Relaxed structures from a DFT study of Si substituting for Al at the Σ5 (210)[001] symmetric tilt grain boundary in CsCl-type RuAl

They can include metastable forms and reference structures, such as a clean host or a free molecule. Learned potentials proposed many of the starting structures, and made any amorphous part.

A periodic cell (Al101Ru102Si), relaxed in r2SCAN with the first 36 atoms held:
204
Lattice="8.9491 0 0 0 13.3405 0 0 0 23.1187" pbc="T T T"
Al 1.492 8.792 0.239
Al 4.475 8.792 0.239
Al 7.458 8.792 0.239
Ru 0 10.866 0.193
Ru 2.983 10.866 0.193
Ru 5.966 10.866 0.193
Al 1.492 2.019 0.323
Al 4.475 2.019 0.323
Al 7.458 2.019 0.323
Ru 0 4.009 0.529
Ru 2.983 4.009 0.529
Ru 5.966 4.009 0.529
Al 1.492 5.805 1.626
Al 4.475 5.805 1.626
Al 7.458 5.805 1.626
Al 1.492 12.457 1.63
Al 4.475 12.457 1.63
Al 7.458 12.457 1.63
Ru 0 7.885 1.984
Ru 2.983 7.885 1.984
Ru 5.966 7.885 1.984
Al 1.492 3.628 21.249
Al 4.475 3.628 21.249
Al 7.458 3.628 21.249
Ru 0 8.159 21.508
Ru 2.983 8.159 21.508
Ru 5.966 8.159 21.508
Ru 0 1.497 21.608
Ru 2.983 1.497 21.608
Ru 5.966 1.497 21.608
Al 1.492 12.789 22.153
Al 4.475 12.789 22.153
Al 7.458 12.789 22.153
Ru 1.492 6.187 22.344
Ru 4.475 6.187 22.344
Ru 7.458 6.187 22.344
Ru 0 1.167 2.053
Ru 2.983 1.167 2.053
Ru 5.966 1.167 2.054
Al 1.492 3.218 2.715
Al 4.475 3.218 2.716
Al 7.458 3.218 2.716
Al 1.492 9.86 2.74
Al 4.475 9.86 2.741
Al 7.458 9.86 2.741
Ru 0 5.166 3.466
Ru 2.983 5.166 3.466
Ru 5.966 5.167 3.467
Ru 0 11.796 3.465
Ru 2.983 11.796 3.465
Ru 5.966 11.796 3.466
Al 1.492 0.491 4.096
Al 4.474 0.49 4.101
Al 7.459 0.49 4.101
Al 1.492 7.202 4.059
Al 4.474 7.202 4.059
Al 7.458 7.202 4.059
Ru 0 2.488 4.709
Ru 2.983 2.488 4.709
Ru 5.966 2.487 4.71
Ru 0.001 9.17 4.728
Ru 2.983 9.17 4.728
Ru 5.966 9.17 4.727
Al 1.492 4.458 5.451
Al 4.475 4.459 5.451
Al 7.457 4.459 5.451
Al 1.492 11.109 5.527
Al 4.474 11.11 5.527
Al 7.459 11.11 5.527
Ru 0 6.506 6.053
Ru 2.982 6.506 6.053
Ru 5.966 6.508 6.053
Ru 0.006 13.13 6.086
Ru 2.978 13.13 6.086
Ru 5.966 13.13 6.086
Al 1.492 1.818 6.705
Al 4.473 1.815 6.704
Al 7.459 1.815 6.704
Al 1.491 8.494 6.708
Al 4.472 8.495 6.708
Al 7.46 8.495 6.708
Ru 2.984 3.794 7.439
Ru 5.966 3.794 7.439
Ru 8.947 3.794 7.439
Ru 0.003 10.402 7.564
Ru 2.98 10.402 7.564
Ru 5.966 10.395 7.559
Al 1.491 5.818 7.965
Al 4.476 5.823 7.966
Al 7.456 5.823 7.966
Al 4.455 12.476 8.043
Al 7.478 12.476 8.043
Al 1.492 12.468 8.069
Ru 0.002 1.158 8.732
Ru 2.981 1.158 8.732
Ru 5.966 1.155 8.727
Ru 0.002 7.78 8.811
Ru 2.981 7.78 8.811
Ru 5.966 7.793 8.813
Al 1.492 3.08 9.455
Al 4.477 3.075 9.458
Al 7.455 3.075 9.458
Al 1.491 9.706 9.683
Al 4.456 9.711 9.69
Al 7.476 9.71 9.69
Ru 2.985 5.172 9.945
Ru 5.966 5.18 9.944
Ru 8.948 5.172 9.945
Ru 5.966 11.834 10.015
Ru 0.023 11.835 10.133
Ru 2.961 11.835 10.133
Al 4.474 0.545 10.595
Al 7.459 0.545 10.595
Al 1.492 0.562 10.605
Ru 1.491 7.13 10.792
Ru 4.467 7.141 10.791
Ru 7.464 7.141 10.791
Ru 2.984 2.475 11.748
Ru 5.965 2.467 11.748
Ru 8.947 2.475 11.748
Al 1.492 4.542 11.797
Al 4.479 4.546 11.797
Al 7.454 4.546 11.797
Si 1.491 11.275 11.889
Al 4.538 11.325 11.884
Al 7.394 11.325 11.885
Ru 5.966 9.312 12.083
Ru 0.012 9.393 12.093
Ru 2.97 9.393 12.093
Al 1.491 0.912 13.19
Al 4.474 0.883 13.187
Al 7.457 0.883 13.188
Al 4.46 7.542 13.185
Al 7.472 7.542 13.185
Al 1.492 7.554 13.177
Ru 0.001 5.461 13.537
Ru 2.982 5.461 13.537
Ru 5.966 5.464 13.541
Ru 0.022 12.165 13.528
Ru 2.96 12.165 13.529
Ru 5.966 12.176 13.644
Al 1.492 3.486 14.301
Al 4.476 3.483 14.296
Al 7.456 3.482 14.296
Al 1.491 10.13 14.283
Al 4.465 10.127 14.276
Al 7.467 10.127 14.276
Ru 2.983 1.54 15.019
Ru 5.965 1.54 15.022
Ru 8.948 1.54 15.019
Ru 0.003 8.179 15.024
Ru 2.98 8.179 15.024
Ru 5.966 8.181 15.018
Al 1.492 6.14 15.614
Al 4.475 6.143 15.614
Al 7.458 6.143 15.614
Al 1.491 12.842 15.63
Al 4.463 12.847 15.653
Al 7.469 12.847 15.654
Ru 2.985 4.173 16.28
Ru 5.966 4.174 16.28
Ru 8.948 4.173 16.28
Ru 0.001 10.858 16.258
Ru 2.981 10.858 16.258
Ru 5.966 10.852 16.265
Al 1.492 8.885 17.01
Al 4.475 8.884 17.007
Al 7.458 8.883 17.007
Al 1.492 2.234 17.079
Al 4.475 2.232 17.08
Al 7.457 2.232 17.08
Ru 0.004 0.208 17.632
Ru 2.979 0.208 17.632
Ru 5.966 0.207 17.634
Ru 0.001 6.836 17.61
Ru 2.983 6.836 17.61
Ru 5.966 6.837 17.609
Al 1.492 4.846 18.259
Al 4.476 4.847 18.26
Al 7.458 4.847 18.26
Al 1.492 11.524 18.257
Al 4.474 11.524 18.257
Al 7.458 11.524 18.257
Ru 0 9.546 18.996
Ru 2.984 9.546 18.996
Ru 5.966 9.546 18.998
Ru 0.001 2.943 19.111
Ru 2.983 2.943 19.111
Ru 5.967 2.942 19.111
Al 1.492 7.521 19.525
Al 4.475 7.52 19.524
Al 7.458 7.52 19.524
Al 1.492 0.86 19.596
Al 4.473 0.859 19.594
Al 7.459 0.859 19.594
Ru 0.001 12.174 20.284
Ru 2.983 12.174 20.284
Ru 5.966 12.174 20.284
Ru 0 5.554 20.363
Ru 2.983 5.554 20.363
Ru 5.966 5.554 20.362
Al 1.492 10.256 21.019
Al 4.474 10.257 21.02
Al 7.458 10.257 21.02

A periodic cell (Al101Ru102Si), relaxed in r2SCAN with the first 36 atoms held:
204
Lattice="8.9491 0 0 0 13.3405 0 0 0 23.1187" pbc="T T T"
Al 1.492 8.792 0.239
Al 4.475 8.792 0.239
Al 7.458 8.792 0.239
Ru 0 10.866 0.193
Ru 2.983 10.866 0.193
Ru 5.966 10.866 0.193
Al 1.492 2.019 0.323
Al 4.475 2.019 0.323
Al 7.458 2.019 0.323
Ru 0 4.009 0.529
Ru 2.983 4.009 0.529
Ru 5.966 4.009 0.529
Al 1.492 5.805 1.626
Al 4.475 5.805 1.626
Al 7.458 5.805 1.626
Al 1.492 12.457 1.63
Al 4.475 12.457 1.63
Al 7.458 12.457 1.63
Ru 0 7.885 1.984
Ru 2.983 7.885 1.984
Ru 5.966 7.885 1.984
Al 1.492 3.628 21.249
Al 4.475 3.628 21.249
Al 7.458 3.628 21.249
Ru 0 8.159 21.508
Ru 2.983 8.159 21.508
Ru 5.966 8.159 21.508
Ru 0 1.497 21.608
Ru 2.983 1.497 21.608
Ru 5.966 1.497 21.608
Al 1.492 12.789 22.153
Al 4.475 12.789 22.153
Al 7.458 12.789 22.153
Ru 1.492 6.187 22.344
Ru 4.475 6.187 22.344
Ru 7.458 6.187 22.344
Ru 0 1.166 2.052
Ru 2.983 1.166 2.052
Ru 5.966 1.166 2.052
Al 1.492 3.218 2.715
Al 4.475 3.217 2.715
Al 7.458 3.218 2.715
Al 1.492 9.856 2.745
Al 4.475 9.854 2.748
Al 7.457 9.854 2.748
Ru 0 5.166 3.467
Ru 2.984 5.166 3.467
Ru 5.966 5.166 3.467
Ru 0 11.792 3.464
Ru 2.983 11.792 3.464
Ru 5.966 11.792 3.465
Al 1.492 0.489 4.094
Al 4.475 0.489 4.094
Al 7.458 0.489 4.094
Al 1.492 7.199 4.061
Al 4.475 7.199 4.064
Al 7.457 7.199 4.064
Ru 0 2.486 4.707
Ru 2.984 2.486 4.707
Ru 5.967 2.486 4.707
Ru 0.002 9.162 4.736
Ru 2.982 9.162 4.736
Ru 5.966 9.162 4.738
Al 1.492 4.456 5.451
Al 4.475 4.458 5.451
Al 7.458 4.458 5.451
Al 1.492 11.102 5.526
Al 4.475 11.101 5.526
Al 7.459 11.101 5.526
Ru 0.003 6.502 6.059
Ru 2.98 6.502 6.059
Ru 5.966 6.504 6.062
Ru 0 13.127 6.076
Ru 2.984 13.127 6.076
Ru 5.967 13.126 6.077
Al 1.492 1.811 6.699
Al 4.475 1.813 6.7
Al 7.458 1.813 6.7
Al 1.492 8.485 6.733
Al 4.463 8.483 6.726
Al 7.469 8.483 6.726
Ru 0.001 3.79 7.436
Ru 2.982 3.79 7.436
Ru 5.966 3.791 7.438
Ru 0.001 10.393 7.559
Ru 2.983 10.393 7.559
Ru 5.966 10.384 7.561
Al 1.492 5.822 7.979
Al 4.467 5.82 7.972
Al 7.465 5.82 7.973
Al 1.492 12.472 8.034
Al 4.477 12.472 8.037
Al 7.456 12.472 8.037
Ru 0 1.151 8.722
Ru 2.984 1.151 8.722
Ru 5.967 1.155 8.723
Ru 5.966 7.777 8.819
Ru 0.009 7.771 8.863
Ru 2.974 7.772 8.863
Al 1.492 3.065 9.447
Al 4.469 3.065 9.456
Al 7.464 3.065 9.456
Al 1.492 9.691 9.701
Al 4.475 9.698 9.701
Al 7.457 9.698 9.701
Ru 2.984 5.16 9.95
Ru 5.967 5.151 9.938
Ru 0.001 5.16 9.95
Ru 0.003 11.828 10.047
Ru 2.981 11.828 10.047
Ru 5.966 11.83 10.05
Al 1.492 0.535 10.592
Al 4.476 0.535 10.592
Al 7.457 0.535 10.592
Ru 4.501 7.107 10.804
Ru 7.43 7.107 10.804
Ru 1.492 7.09 10.909
Ru 2.985 2.447 11.737
Ru 8.947 2.447 11.738
Ru 5.966 2.468 11.745
Al 1.492 4.496 11.784
Al 4.47 4.531 11.798
Al 7.463 4.531 11.798
Al 1.492 11.323 11.886
Al 4.468 11.328 11.886
Al 7.465 11.328 11.886
Ru 0.015 9.321 12.106
Ru 2.967 9.321 12.106
Ru 5.966 9.356 12.083
Al 1.491 0.887 13.19
Al 4.479 0.888 13.192
Al 7.452 0.888 13.192
Si 1.492 7.595 13.201
Al 4.508 7.554 13.177
Al 7.425 7.554 13.177
Ru 0.029 5.523 13.501
Ru 2.955 5.523 13.501
Ru 5.966 5.456 13.533
Ru 0 12.18 13.613
Ru 2.982 12.18 13.613
Ru 5.966 12.178 13.61
Al 1.492 3.501 14.296
Al 4.464 3.496 14.297
Al 7.469 3.496 14.297
Al 4.475 10.13 14.278
Al 7.457 10.13 14.278
Al 1.492 10.154 14.287
Ru 0 1.552 15.02
Ru 2.982 1.552 15.02
Ru 5.966 1.556 15.024
Ru 0.023 8.172 14.972
Ru 2.961 8.172 14.972
Ru 5.966 8.182 15.031
Al 1.492 6.144 15.62
Al 4.468 6.149 15.605
Al 7.465 6.149 15.605
Al 1.491 12.854 15.658
Al 4.476 12.855 15.656
Al 7.456 12.855 15.656
Ru 0.001 4.186 16.271
Ru 2.983 4.186 16.271
Ru 5.967 4.183 16.275
Ru 2.985 10.854 16.267
Ru 5.966 10.856 16.267
Ru 8.948 10.854 16.267
Al 1.492 8.884 16.995
Al 4.469 8.887 17.007
Al 7.464 8.887 17.007
Al 1.492 2.239 17.077
Al 4.475 2.24 17.079
Al 7.458 2.24 17.079
Ru -0.001 0.214 17.637
Ru 2.983 0.214 17.637
Ru 5.966 0.214 17.638
Ru 0 6.846 17.602
Ru 2.984 6.846 17.602
Ru 5.967 6.842 17.604
Al 1.492 4.855 18.257
Al 4.475 4.853 18.256
Al 7.459 4.853 18.256
Al 1.492 11.527 18.258
Al 4.475 11.527 18.259
Al 7.458 11.527 18.259
Ru 0.003 9.547 18.996
Ru 2.982 9.547 18.996
Ru 5.967 9.548 18.997
Ru 0.001 2.949 19.107
Ru 2.983 2.949 19.107
Ru 5.967 2.949 19.111
Al 1.492 7.522 19.522
Al 4.475 7.522 19.523
Al 7.458 7.522 19.523
Al 1.492 0.865 19.596
Al 4.474 0.865 19.596
Al 7.458 0.865 19.596
Ru 0.001 12.176 20.284
Ru 2.983 12.176 20.284
Ru 5.967 12.176 20.284
Ru 0 5.556 20.361
Ru 2.984 5.556 20.36
Ru 5.966 5.555 20.362
Al 1.492 10.258 21.021
Al 4.474 10.257 21.02
Al 7.458 10.257 21.02

A periodic cell (Al101Ru102Si), relaxed in r2SCAN with the first 36 atoms held:
204
Lattice="8.9491 0 0 0 13.3405 0 0 0 23.1187" pbc="T T T"
Al 1.492 8.792 0.239
Al 4.475 8.792 0.239
Al 7.458 8.792 0.239
Ru 0 10.866 0.193
Ru 2.983 10.866 0.193
Ru 5.966 10.866 0.193
Al 1.492 2.019 0.323
Al 4.475 2.019 0.323
Al 7.458 2.019 0.323
Ru 0 4.009 0.529
Ru 2.983 4.009 0.529
Ru 5.966 4.009 0.529
Al 1.492 5.805 1.626
Al 4.475 5.805 1.626
Al 7.458 5.805 1.626
Al 1.492 12.457 1.63
Al 4.475 12.457 1.63
Al 7.458 12.457 1.63
Ru 0 7.885 1.984
Ru 2.983 7.885 1.984
Ru 5.966 7.885 1.984
Al 1.492 3.628 21.249
Al 4.475 3.628 21.249
Al 7.458 3.628 21.249
Ru 0 8.159 21.508
Ru 2.983 8.159 21.508
Ru 5.966 8.159 21.508
Ru 0 1.497 21.608
Ru 2.983 1.497 21.608
Ru 5.966 1.497 21.608
Al 1.492 12.789 22.153
Al 4.475 12.789 22.153
Al 7.458 12.789 22.153
Ru 1.492 6.187 22.344
Ru 4.475 6.187 22.344
Ru 7.458 6.187 22.344
Ru 0 1.168 2.054
Ru 2.983 1.168 2.054
Ru 5.966 1.167 2.053
Al 1.492 3.219 2.717
Al 4.474 3.219 2.716
Al 7.459 3.219 2.716
Al 1.492 9.86 2.74
Al 4.475 9.859 2.742
Al 7.458 9.859 2.742
Ru 0.001 5.169 3.467
Ru 2.983 5.168 3.467
Ru 5.966 5.168 3.467
Ru 0.001 11.797 3.465
Ru 2.983 11.797 3.465
Ru 5.966 11.796 3.465
Al 1.492 0.494 4.097
Al 4.474 0.493 4.097
Al 7.459 0.493 4.096
Al 1.492 7.202 4.061
Al 4.474 7.201 4.064
Al 7.458 7.201 4.064
Ru 0 2.491 4.711
Ru 2.984 2.491 4.711
Ru 5.966 2.49 4.708
Ru 0.002 9.169 4.729
Ru 2.982 9.169 4.728
Ru 5.966 9.168 4.729
Al 1.492 4.459 5.455
Al 4.473 4.463 5.451
Al 7.459 4.463 5.451
Al 1.492 11.11 5.525
Al 4.474 11.109 5.525
Al 7.459 11.109 5.524
Ru 0.005 6.505 6.061
Ru 2.977 6.505 6.061
Ru 5.966 6.506 6.061
Ru 0.001 13.134 6.081
Ru 2.983 13.134 6.081
Ru 5.967 13.132 6.078
Al 1.492 1.821 6.7
Al 4.476 1.819 6.702
Al 7.457 1.819 6.702
Al 1.492 8.493 6.717
Al 4.468 8.492 6.709
Al 7.464 8.492 6.709
Ru 2.985 3.798 7.446
Ru 5.966 3.798 7.436
Ru 8.947 3.798 7.445
Ru 0.001 10.398 7.557
Ru 2.982 10.398 7.557
Ru 5.966 10.394 7.555
Al 1.492 5.813 7.992
Al 4.46 5.821 7.971
Al 7.473 5.821 7.971
Al 1.492 12.479 8.041
Al 4.473 12.481 8.038
Al 7.46 12.481 8.038
Ru 0.003 1.167 8.729
Ru 2.981 1.167 8.729
Ru 5.966 1.164 8.729
Ru 0.004 7.775 8.827
Ru 2.979 7.774 8.827
Ru 5.966 7.786 8.803
Al 1.492 3.083 9.444
Al 4.473 3.08 9.453
Al 7.46 3.079 9.453
Al 1.492 9.704 9.695
Al 4.471 9.71 9.684
Al 7.462 9.71 9.685
Ru 5.967 5.174 9.923
Ru 0.018 5.154 10.012
Ru 2.966 5.155 10.012
Ru 5.966 11.837 10.043
Ru 0.001 11.842 10.053
Ru 2.982 11.842 10.053
Al 4.47 0.542 10.591
Al 7.464 0.543 10.591
Al 1.492 0.556 10.598
Ru 1.491 7.141 10.82
Ru 4.496 7.144 10.792
Ru 7.436 7.145 10.791
Ru 5.966 2.426 11.732
Ru 0.015 2.546 11.779
Ru 2.967 2.546 11.78
Si 1.492 4.514 11.784
Al 4.539 4.541 11.796
Al 7.394 4.541 11.796
Al 1.492 11.326 11.886
Al 4.48 11.326 11.883
Al 7.453 11.326 11.883
Ru 2.988 9.34 12.083
Ru 5.966 9.326 12.075
Ru 8.944 9.34 12.083
Al 1.491 0.879 13.19
Al 4.466 0.881 13.19
Al 7.465 0.881 13.19
Al 4.47 7.538 13.184
Al 7.463 7.538 13.184
Al 1.492 7.566 13.193
Ru 0.025 5.434 13.453
Ru 2.958 5.433 13.453
Ru 5.966 5.469 13.564
Ru -0.001 12.171 13.611
Ru 2.984 12.171 13.611
Ru 5.966 12.176 13.614
Al 1.492 3.473 14.281
Al 4.467 3.484 14.297
Al 7.466 3.484 14.297
Al 1.492 10.125 14.276
Al 4.475 10.122 14.273
Al 7.457 10.122 14.273
Ru 0.001 1.544 15.019
Ru 2.982 1.544 15.019
Ru 5.966 1.546 15.019
Ru -0.001 8.168 15.022
Ru 2.984 8.168 15.022
Ru 5.966 8.174 15.022
Al 1.492 6.133 15.592
Al 4.467 6.139 15.615
Al 7.466 6.139 15.615
Al 1.491 12.845 15.655
Al 4.473 12.848 15.656
Al 7.459 12.848 15.656
Ru 0.005 4.176 16.267
Ru 2.979 4.176 16.267
Ru 5.967 4.174 16.276
Ru -0.001 10.848 16.266
Ru 2.984 10.848 16.266
Ru 5.966 10.85 16.265
Al 1.492 8.881 17.009
Al 4.475 8.88 17.01
Al 7.458 8.88 17.01
Al 1.492 2.23 17.078
Al 4.474 2.233 17.078
Al 7.458 2.233 17.078
Ru 0 0.207 17.636
Ru 2.983 0.207 17.636
Ru 5.966 0.209 17.636
Ru 0.004 6.832 17.606
Ru 2.981 6.832 17.606
Ru 5.967 6.834 17.609
Al 1.492 4.845 18.258
Al 4.474 4.845 18.256
Al 7.46 4.845 18.256
Al 1.492 11.522 18.258
Al 4.475 11.522 18.258
Al 7.458 11.522 18.258
Ru 0.001 9.544 18.998
Ru 2.983 9.544 18.999
Ru 5.967 9.544 18.999
Ru 0.001 2.943 19.107
Ru 2.984 2.943 19.107
Ru 5.967 2.943 19.11
Al 1.492 7.518 19.525
Al 4.473 7.517 19.523
Al 7.459 7.517 19.523
Al 1.492 0.86 19.596
Al 4.474 0.86 19.596
Al 7.458 0.86 19.596
Ru 0 12.174 20.284
Ru 2.983 12.173 20.284
Ru 5.966 12.174 20.284
Ru 0 5.552 20.362
Ru 2.983 5.552 20.363
Ru 5.966 5.553 20.361
Al 1.492 10.257 21.021
Al 4.475 10.257 21.021
Al 7.458 10.257 21.021

A periodic cell (Al101Ru102Si), relaxed in r2SCAN with the first 36 atoms held:
204
Lattice="8.9491 0 0 0 13.3405 0 0 0 23.1187" pbc="T T T"
Al 1.492 8.792 0.239
Al 4.475 8.792 0.239
Al 7.458 8.792 0.239
Ru 0 10.866 0.193
Ru 2.983 10.866 0.193
Ru 5.966 10.866 0.193
Al 1.492 2.019 0.323
Al 4.475 2.019 0.323
Al 7.458 2.019 0.323
Ru 0 4.009 0.529
Ru 2.983 4.009 0.529
Ru 5.966 4.009 0.529
Al 1.492 5.805 1.626
Al 4.475 5.805 1.626
Al 7.458 5.805 1.626
Al 1.492 12.457 1.63
Al 4.475 12.457 1.63
Al 7.458 12.457 1.63
Ru 0 7.885 1.984
Ru 2.983 7.885 1.984
Ru 5.966 7.885 1.984
Al 1.492 3.628 21.249
Al 4.475 3.628 21.249
Al 7.458 3.628 21.249
Ru 0 8.159 21.508
Ru 2.983 8.159 21.508
Ru 5.966 8.159 21.508
Ru 0 1.497 21.608
Ru 2.983 1.497 21.608
Ru 5.966 1.497 21.608
Al 1.492 12.789 22.153
Al 4.475 12.789 22.153
Al 7.458 12.789 22.153
Ru 1.492 6.187 22.344
Ru 4.475 6.187 22.344
Ru 7.458 6.187 22.344
Ru 0 1.166 2.053
Ru 2.983 1.166 2.053
Ru 5.966 1.166 2.053
Al 1.492 3.216 2.717
Al 4.475 3.216 2.717
Al 7.457 3.216 2.717
Al 1.492 9.858 2.741
Al 4.475 9.858 2.741
Al 7.458 9.858 2.741
Ru 0 5.164 3.466
Ru 2.983 5.164 3.466
Ru 5.966 5.164 3.467
Ru 0.001 11.795 3.465
Ru 2.983 11.795 3.465
Ru 5.966 11.794 3.463
Al 1.492 0.489 4.097
Al 4.475 0.489 4.097
Al 7.458 0.489 4.097
Al 1.492 7.198 4.061
Al 4.475 7.198 4.061
Al 7.458 7.198 4.061
Ru 0 2.484 4.711
Ru 2.983 2.484 4.711
Ru 5.966 2.484 4.713
Ru 0 9.164 4.727
Ru 2.984 9.164 4.727
Ru 5.966 9.165 4.726
Al 1.492 4.453 5.452
Al 4.474 4.453 5.452
Al 7.459 4.453 5.452
Al 1.492 11.104 5.524
Al 4.475 11.104 5.523
Al 7.458 11.104 5.523
Ru -0.001 6.499 6.056
Ru 2.983 6.499 6.056
Ru 5.966 6.498 6.056
Ru 0.001 13.127 6.082
Ru 2.983 13.127 6.082
Ru 5.967 13.128 6.079
Al 1.492 1.809 6.709
Al 4.472 1.808 6.711
Al 7.461 1.808 6.711
Al 1.491 8.486 6.707
Al 4.476 8.485 6.708
Al 7.456 8.485 6.708
Ru 0 3.785 7.443
Ru 2.983 3.785 7.443
Ru 5.966 3.787 7.439
Ru 2.985 10.388 7.553
Ru 5.966 10.39 7.554
Ru 8.947 10.388 7.553
Al 1.492 5.81 7.968
Al 4.476 5.809 7.972
Al 7.457 5.809 7.972
Al 1.492 12.469 8.041
Al 4.474 12.476 8.037
Al 7.459 12.476 8.037
Ru 0.009 1.152 8.748
Ru 2.974 1.152 8.748
Ru 5.966 1.155 8.734
Ru 2.984 7.77 8.812
Ru 5.966 7.772 8.815
Ru 8.948 7.77 8.812
Al 1.492 3.067 9.464
Al 4.475 3.07 9.457
Al 7.458 3.07 9.457
Al 1.492 9.696 9.673
Al 4.476 9.696 9.689
Al 7.457 9.696 9.689
Ru 0.005 5.161 9.954
Ru 2.98 5.161 9.954
Ru 5.967 5.165 9.957
Ru 2.987 11.826 10.046
Ru 5.966 11.825 10.043
Ru 8.946 11.826 10.046
Al 1.492 0.512 10.649
Al 4.476 0.531 10.598
Al 7.457 0.531 10.598
Ru 1.491 7.136 10.795
Ru 4.471 7.133 10.795
Ru 7.46 7.133 10.795
Ru 5.966 2.473 11.727
Ru 0.018 2.42 11.821
Ru 2.965 2.419 11.82
Al 1.492 4.527 11.806
Al 4.464 4.529 11.803
Al 7.469 4.529 11.803
Al 1.492 11.29 11.86
Al 4.478 11.32 11.882
Al 7.454 11.32 11.882
Ru 2.986 9.331 12.091
Ru 5.966 9.334 12.093
Ru 8.946 9.331 12.09
Si 1.491 0.911 13.233
Al 4.527 0.886 13.187
Al 7.404 0.886 13.187
Al 1.492 7.543 13.188
Al 4.478 7.54 13.19
Al 7.454 7.54 13.19
Ru 0.001 5.463 13.543
Ru 2.982 5.463 13.543
Ru 5.966 5.455 13.535
Ru 0.024 12.245 13.559
Ru 2.958 12.244 13.56
Ru 5.966 12.162 13.618
Al 1.492 3.505 14.315
Al 4.473 3.489 14.31
Al 7.46 3.489 14.31
Al 1.491 10.147 14.269
Al 4.463 10.131 14.273
Al 7.469 10.131 14.273
Ru 0.015 1.542 14.967
Ru 2.968 1.542 14.967
Ru 5.966 1.548 15.043
Ru 0.001 8.184 15.023
Ru 2.982 8.184 15.024
Ru 5.966 8.184 15.027
Al 1.492 6.146 15.62
Al 4.476 6.144 15.617
Al 7.457 6.144 15.617
Al 4.465 12.852 15.647
Al 7.467 12.852 15.647
Al 1.491 12.848 15.661
Ru 0 4.175 16.286
Ru 2.984 4.175 16.286
Ru 5.967 4.175 16.286
Ru 0 10.863 16.254
Ru 2.983 10.863 16.254
Ru 5.966 10.858 16.263
Al 1.492 8.89 17.006
Al 4.474 8.888 17.009
Al 7.459 8.888 17.009
Al 1.492 2.23 17.064
Al 4.468 2.236 17.086
Al 7.465 2.236 17.086
Ru 0 0.214 17.629
Ru 2.983 0.214 17.629
Ru 5.966 0.211 17.631
Ru 0 6.84 17.611
Ru 2.984 6.84 17.61
Ru 5.966 6.84 17.611
Al 1.492 4.85 18.262
Al 4.475 4.85 18.264
Al 7.458 4.85 18.264
Al 1.492 11.528 18.255
Al 4.474 11.528 18.255
Al 7.458 11.528 18.255
Ru 0.001 9.55 18.994
Ru 2.983 9.55 18.994
Ru 5.966 9.549 18.998
Ru 0.003 2.944 19.11
Ru 2.981 2.944 19.11
Ru 5.967 2.944 19.114
Al 1.492 7.524 19.524
Al 4.474 7.523 19.525
Al 7.458 7.524 19.525
Al 1.492 0.861 19.593
Al 4.475 0.861 19.594
Al 7.458 0.861 19.595
Ru 0.001 12.176 20.283
Ru 2.983 12.176 20.283
Ru 5.966 12.175 20.284
Ru 0 5.555 20.363
Ru 2.983 5.555 20.363
Ru 5.966 5.556 20.363
Al 1.492 10.257 21.019
Al 4.474 10.258 21.02
Al 7.459 10.258 21.02
